Fr2CaCl4 (I4/mmm)

Fr2CaCl4 was modelled from Fr2PbCl4 (I4/mmm; itself a constructed crystal) by replacing Pb by Ge, then replacing Ge by Ca.

Method
The geometry is from r2SCAN (our DFT code, 500 eV cutoff) under symmetry constraints. Single-point runs followed with the hybrid HSE06 (VASP) and LDA+SOC (VASP). Values from PBEsol (our DFT code) follow a separate relaxation.

Computing times, on virtual CPUs of a shared Intel Xeon server
Method | k-points | One run
r2SCAN (our DFT code) | 5×5×5 | 71 s on 1 CPU
PBEsol (our DFT code) | 5×5×5 | 47 s on 1 CPU
LDA+SOC (VASP) | 5×5×5 | not given
r2SCAN (our DFT code, second run) | 5×5×5 | 51 s on 1 CPU
MS0 (VASP) | 5×5×5 | not given
PBE0 (VASP) | 3×3×3 | not given
HSE06 (VASP) | 3×3×3 | not given
HSE06+BSE (VASP) | 4×4×4 | not given
One run is the wall time to compute the 7-atom cell from scratch, at fixed geometry with those k-points, plus any analysis of its bands, orbitals and charges, which differs between methods. The time of a method with +BSE in its name includes its semilocal bands and screening, but not the run whose gap it borrows.

Properties
Property | Method and value
Band gap (eV) | r2SCAN gives 5.44, HSE06 gives 6.08, PBEsol gives 4.77, LDA+SOC gives 4.37
Formation energy (eV/atom) | r2SCAN gives −2.489, PBEsol gives −2.223
Volume per atom (Å³) | r2SCAN gives 36.90, PBEsol gives 35.43
Mean static permittivity | r2SCAN gives 7.0, PBEsol gives 8.6
Bulk modulus (GPa) | PBEsol gives 20
Harmonic-mean electron mass (m_e) | r2SCAN gives 0.392, PBEsol gives 0.365, LDA+SOC gives 0.362
Long-wavelength refractive index | r2SCAN gives 1.59, PBEsol gives 1.66
Shear modulus (GPa) | PBEsol gives 9
Debye temperature from elasticity (K) | PBEsol gives 145

In r2SCAN the gap is indirect; the valence edge is mainly Cl p. Excitons were added by the Bethe-Salpeter equation (HSE06+BSE, in VASP), on PBEsol bands moved rigidly to the gap of HSE06. In tests, such excitons' binding energies lay up to 35% above those of published calculations. The ions are held still. In a polar crystal their screening weakens the real binding, at times severalfold if it is well under 1 eV. The equation's k-mesh and limited bands can put its refractive index 5% off, or 10% near the absorption edge. HSE06's gap is often 1 to 3 eV too narrow in a wide-gap crystal, and about 1 eV in a thin film, which puts the excitons too low by as much, and an index up to 15% too high. In HSE06+BSE, the lowest direct exciton's binding energy is 0.88 eV, the lowest bright exciton's energy is 5.28 eV and the mean refractive index at 589 nm is 1.78. The binding energy counts from the smallest direct gap, and that exciton is bright.

Stability
At 0 K, r2SCAN finds no imaginary vibration at the zone centre, though the machine-learned potential PET-MAD-S 1.6 finds almost no stiffness against one strain.

Structure
The crystal is tetragonal (I4/mmm). Its primitive cell in POSCAR format:
Fr2CaCl4
1.0
-5.4087 0 0
0 5.4087 0
2.7043 -2.7043 -8.8306
Cl Ca Fr
4 1 2
Direct
0 0.5 0
0.5 0 0
0.8454 0.8454 0.6908
0.1546 0.1546 0.3092
0 0 0
0.6441 0.6441 0.2881
0.3559 0.3559 0.7119

Ca has 6 Cl at 2.70 to 2.73 Å.